Relaxed structures from a DFT study of a free-standing 0.8 nm diameter [100] nanowire of Mo2N (I41/amd); 18 atoms per repeat

They can include metastable forms, forms that only their symmetry keeps from distorting, and reference structures, such as a clean host or a free molecule. Many lattices were held, and may come from another functional.

A wire (12 Mo and 6 N atoms), relaxed in PBEsol:
18
Lattice="4.2553 0 0 0 18.5 0 0 -9.25 16.0215" pbc="T F F"
N 2.128 4.625 4.173
Mo 2.128 2.927 5.061
Mo 2.128 6.323 5.061
Mo 0 4.625 5.287
Mo 0 2.699 6.913
Mo 0 6.55 6.912
N 2.128 2.446 6.972
N 2.128 6.804 6.973
Mo 2.128 4.625 7.119
Mo 0 4.625 8.903
N 0 2.446 9.049
N 0 6.804 9.049
Mo 2.128 2.699 9.109
Mo 2.128 6.55 9.109
Mo 2.128 4.625 10.734
Mo 0 2.927 10.96
Mo 0 6.323 10.96
N 0 4.625 11.849

A wire (12 Mo and 6 N atoms), relaxed in r2SCAN:
18
Lattice="4.2553 0 0 0 18.5 0 0 -9.25 16.0215" pbc="T F F"
N 2.128 4.624 4.137
Mo 2.128 2.914 5.049
Mo 2.128 6.335 5.049
Mo 0 4.625 5.251
Mo 0 2.681 6.842
Mo 0 6.568 6.842
N 2.128 2.427 6.987
N 2.128 6.823 6.986
Mo 2.128 4.625 7.137
Mo 0 4.625 8.885
N 0 2.427 9.035
N 0 6.823 9.035
Mo 2.128 2.682 9.179
Mo 2.127 6.569 9.179
Mo 2.128 4.625 10.77
Mo 0 2.915 10.972
Mo 0 6.336 10.972
N 0 4.626 11.884
